Relaxed surfaces of AmCuO2 (P63/mmc)

Miller indices refer to the conventional cell with roughly a = 3.7 Å, c = 11.5 Å. A slab's termination, or an adsorbate's site, needn't be the most stable one. Unless it was free, the lattice is the bulk crystal's, which may come from another functional.

A (0001) slab (8 Am, 8 Cu and 16 O atoms, net moment 0.1 μB), relaxed in r2SCAN+U with the first 12 atoms held:
32
Lattice="6.4376 0 0 0 7.4335 0 0 0 24.6831" pbc="T T F"
Cu 2.146 0 11.434
Cu 5.365 1.858 11.434
Cu 2.146 3.717 11.434
Cu 5.365 5.575 11.434
O 2.146 0 13.249
O 5.365 1.858 13.249
O 2.146 3.717 13.249
O 5.365 5.575 13.249
Am 0 0 14.249
Am 3.219 1.858 14.249
Am 0 3.717 14.249
Am 3.219 5.575 14.249
O 4.312 0.042 7.804
O 1.111 1.82 7.803
O 4.329 3.755 7.803
O 1.093 5.533 7.804
Am 0.005 0.009 8.589
Am 3.224 1.849 8.592
Am 0.005 3.726 8.591
Am 3.223 5.566 8.588
O 5.373 1.875 9.626
O 2.154 3.7 9.627
O 5.364 5.586 9.63
O 2.145 7.421 9.63
O 0.97 1.797 15.223
O 4.383 3.782 15.221
O 4.277 0.002 15.332
O 1.101 5.563 15.332
Cu 1.69 4.525 16.796
Cu 3.757 0.883 16.937
Cu 1.711 2.148 16.943
Cu 3.727 3.291 16.943

A (10-10) slab (16 Am, 16 Cu and 32 O atoms), relaxed in r2SCAN+U:
64
Lattice="7.4335 0 0 0 11.2579 0 0 0 27.0422" pbc="T T F"
O 3.705 6.637 7.863
O 7.422 6.637 7.863
Cu 3.706 8.443 7.905
Cu 7.423 8.443 7.905
O 3.705 10.25 7.863
O 7.422 10.25 7.863
Am 1.851 5.723 8.738
Am 5.567 5.723 8.738
Am 1.851 11.164 8.738
Am 5.567 11.164 8.738
O 3.714 1.01 9.762
O 7.43 1.01 9.761
Cu 0.003 2.815 9.8
Cu 3.719 2.814 9.8
O 3.714 4.619 9.761
O 7.43 4.619 9.762
O 1.854 6.624 10.842
O 5.571 6.624 10.842
Cu 1.852 8.443 10.802
Cu 5.569 8.443 10.802
O 1.854 10.263 10.842
O 5.571 10.263 10.842
Am 0.004 0.013 11.913
Am 3.72 0.013 11.913
Am 0.004 5.616 11.913
Am 3.72 5.616 11.913
O 1.865 0.999 12.988
O 5.582 0.999 12.988
Cu 1.863 2.815 12.979
Cu 5.58 2.814 12.979
O 1.865 4.63 12.988
O 5.582 4.63 12.988
O 3.71 6.628 14.055
O 7.427 6.628 14.055
Cu 3.712 8.444 14.064
Cu 7.429 8.443 14.064
O 3.71 10.259 14.055
O 7.427 10.259 14.055
Am 1.855 5.642 15.129
Am 5.571 5.642 15.129
Am 1.855 11.245 15.129
Am 5.571 11.245 15.129
O 0.004 0.995 16.201
O 3.721 0.995 16.201
Cu 0.007 2.814 16.24
Cu 3.723 2.815 16.24
O 0.004 4.634 16.201
O 3.721 4.634 16.201
Cu 1.856 8.443 17.242
Cu 5.572 8.443 17.242
O 1.861 6.639 17.281
O 5.578 6.639 17.281
O 1.861 10.248 17.281
O 5.578 10.248 17.281
Am 0.008 0.094 18.305
Am 3.724 0.094 18.305
Am 0.008 5.535 18.305
Am 3.724 5.535 18.305
Cu 1.869 2.814 19.137
Cu 5.586 2.814 19.137
O 1.87 1.008 19.179
O 5.587 1.008 19.179
O 1.87 4.621 19.179
O 5.587 4.621 19.179

A (21-30) slab (24 Am, 24 Cu and 48 O atoms), relaxed in r2SCAN+U:
96
Lattice="9.8336 0 0 0 11.2579 0 0 0 29.4335" pbc="T T F"
O 0.844 1.009 7.807
O 0.844 4.621 7.807
Cu 0.853 2.815 7.861
Am 2.765 0.025 8.183
Am 2.765 5.605 8.183
O 4.633 6.647 8.519
O 4.633 10.241 8.519
Cu 4.575 8.444 8.577
O 7.15 1.017 9.033
O 7.15 4.613 9.033
Cu 7.154 2.815 9.091
Am 9.14 0.104 9.296
Am 9.14 5.526 9.296
O 1.395 6.638 9.645
O 1.395 10.25 9.644
Cu 1.448 8.444 9.665
O 3.475 1.01 10.072
Cu 3.433 2.815 10.088
O 3.475 4.62 10.071
Am 5.654 5.651 10.374
Am 5.654 11.236 10.374
O 7.755 6.642 10.856
Cu 7.76 8.444 10.885
O 7.755 10.246 10.856
Cu 0.011 2.815 11.24
O 0.012 0.997 11.266
O 0.012 4.632 11.266
Am 2.116 5.652 11.726
Am 2.116 11.235 11.726
O 4.222 6.625 12.069
Cu 4.22 8.444 12.051
O 4.222 10.262 12.069
O 6.321 0.994 12.476
Cu 6.325 2.815 12.456
O 6.321 4.635 12.475
Am 8.414 0.006 12.896
Am 8.414 5.624 12.896
O 0.691 6.628 13.311
Cu 0.685 8.444 13.309
O 0.691 10.259 13.311
O 2.801 0.998 13.71
Cu 2.799 2.815 13.704
O 2.801 4.631 13.71
Am 4.925 0.005 14.078
Am 4.925 5.624 14.078
O 7.025 6.629 14.51
Cu 7.03 8.443 14.503
O 7.025 10.258 14.51
O 9.13 1 14.924
Cu 9.125 2.814 14.93
O 9.13 4.629 14.924
Am 1.396 5.634 15.356
Am 1.396 11.253 15.356
O 3.52 6.627 15.724
Cu 3.523 8.443 15.73
O 3.52 10.26 15.723
O 5.631 0.999 16.122
Cu 5.637 2.814 16.125
O 5.631 4.63 16.122
Am 7.741 5.634 16.538
Am 7.741 11.252 16.538
O 0 6.623 16.958
Cu 9.83 8.443 16.977
O 0 10.264 16.958
O 2.099 0.996 17.365
Cu 2.102 2.814 17.382
O 2.099 4.632 17.364
Am 4.206 0.022 17.708
Am 4.206 5.606 17.708
O 6.31 6.626 18.167
Cu 6.31 8.443 18.194
O 6.31 10.261 18.167
Cu 8.395 2.814 18.548
O 8.4 1.012 18.578
O 8.4 4.616 18.577
Am 0.667 0.021 19.059
Am 0.667 5.607 19.059
Cu 2.889 8.443 19.345
O 2.847 6.638 19.362
O 2.847 10.248 19.362
O 4.926 1.008 19.789
Cu 4.873 2.814 19.768
O 4.926 4.62 19.789
Am 7.015 5.732 20.138
Am 7.015 11.154 20.138
Cu 9.001 8.443 20.342
O 9.005 6.645 20.401
O 9.005 10.241 20.4
O 1.688 1.017 20.915
Cu 1.747 2.814 20.857
O 1.689 4.611 20.914
Am 3.557 5.653 21.251
Am 3.557 11.233 21.251
O 5.477 6.637 21.626
Cu 5.468 8.443 21.572
O 5.477 10.249 21.626

A (11-20) slab (16 Am, 16 Cu and 32 O atoms), relaxed in r2SCAN+U:
64
Lattice="6.4376 0 0 0 11.2579 0 0 0 28.2486" pbc="T T F"
Am 3.219 0 7.766
O 5.147 1.016 7.768
Cu 5.117 2.815 7.838
O 5.147 4.613 7.768
Am 3.219 5.629 7.766
O 1.29 6.645 7.768
Cu 1.321 8.443 7.838
O 1.29 10.241 7.768
Am 0 0 9.407
Am 0 5.629 9.407
O 2.168 1.011 9.475
Cu 2.213 2.814 9.49
O 2.168 4.618 9.475
O 4.27 6.64 9.475
Cu 4.224 8.443 9.49
O 4.27 10.247 9.475
O 5.362 0.992 11.326
Cu 5.348 2.815 11.302
O 5.362 4.637 11.326
O 1.076 6.621 11.326
Cu 1.09 8.443 11.302
O 1.075 10.266 11.326
Am 3.219 0 11.373
Am 3.219 5.629 11.373
Am 0 0 13.173
O 2.147 1 13.204
Cu 2.149 2.814 13.203
O 2.147 4.629 13.204
Am 0 5.629 13.173
O 4.29 6.629 13.204
Cu 4.289 8.443 13.203
O 4.29 10.258 13.204
O 5.366 1 15.045
Cu 5.367 2.814 15.046
O 5.366 4.629 15.045
O 1.072 6.629 15.045
Cu 1.07 8.443 15.046
O 1.072 10.258 15.045
Am 3.219 0 15.076
Am 3.219 5.629 15.076
Am 0 0 16.876
O 2.143 0.992 16.923
Cu 2.129 2.815 16.946
O 2.143 4.637 16.923
Am 0 5.629 16.876
O 4.294 6.621 16.923
Cu 4.309 8.443 16.946
O 4.294 10.266 16.923
Am 3.219 0 18.841
O 5.387 1.011 18.773
Cu 5.432 2.814 18.759
O 5.387 4.618 18.774
Am 3.219 5.629 18.841
O 1.051 6.64 18.774
Cu 1.006 8.443 18.759
O 1.051 10.247 18.773
Cu 1.898 2.815 20.41
Cu 4.54 8.443 20.41
Am 0 0 20.482
O 1.928 1.016 20.48
O 1.928 4.613 20.48
Am 0 5.629 20.482
O 4.509 6.645 20.48
O 4.509 10.241 20.48

A (0001) slab (16 Am, 16 Cu and 32 O atoms, net moment 0.2 μB), relaxed in r2SCAN+U:
64
Lattice="7.4335 0 0 0 12.8751 0 0 0 26.4979" pbc="T T F"
Cu 5.878 8.13 7.781
Cu 7.043 10.137 7.791
Cu 4.656 10.171 7.766
Cu 0.809 8.087 7.853
O 1.828 7.485 9.309
O 3.777 10.736 9.339
O 5.531 7.363 9.477
O 0.069 10.873 9.479
O 1.816 1.147 9.622
O 5.568 1.14 9.621
O 3.712 4.268 9.617
O 7.433 4.28 9.649
Am 1.89 9.674 10.335
Am 3.745 0.055 10.363
Am 3.687 6.359 10.366
Am 7.415 6.36 10.43
Am 0.028 0.074 10.46
Am 1.846 3.211 10.466
Am 5.556 3.217 10.472
Am 5.597 9.652 10.524
O 1.849 5.371 11.449
O 0.057 8.548 11.371
O 3.703 8.549 11.354
O 1.946 11.787 11.388
O 5.578 11.802 11.428
O 3.71 2.148 11.496
O 7.426 2.158 11.524
O 5.535 5.349 11.484
Cu 0.046 8.557 13.192
Cu 3.686 8.564 13.169
Cu 1.89 11.781 13.203
Cu 5.569 11.824 13.237
Cu 3.763 2.119 13.306
Cu 7.403 2.126 13.329
Cu 5.607 5.343 13.295
Cu 1.852 5.386 13.261
O 3.709 8.596 14.974
O 7.427 8.586 15.002
O 1.818 11.786 15.014
O 5.565 11.808 15.049
O 3.773 2.111 15.127
O 7.419 2.111 15.144
O 5.663 5.349 15.109
O 1.861 5.364 15.07
Am 1.881 3.215 15.974
Am 3.745 6.511 16.038
Am 5.563 9.648 16.031
Am 1.839 9.655 16.026
Am 0.028 6.493 16.135
Am 3.698 12.798 16.068
Am 7.404 12.797 16.132
Am 5.607 3.236 16.163
O 3.716 10.717 16.849
O 1.851 7.578 16.877
O 5.533 7.584 16.875
O 7.429 10.705 16.881
O 1.814 0.925 17.021
O 3.786 4.436 17.019
O 5.545 1.047 17.189
O 0.06 4.298 17.159
Cu 4.525 1.649 18.644
Cu 2.161 1.693 18.717
Cu 0.939 3.734 18.732
Cu 3.326 3.7 18.707
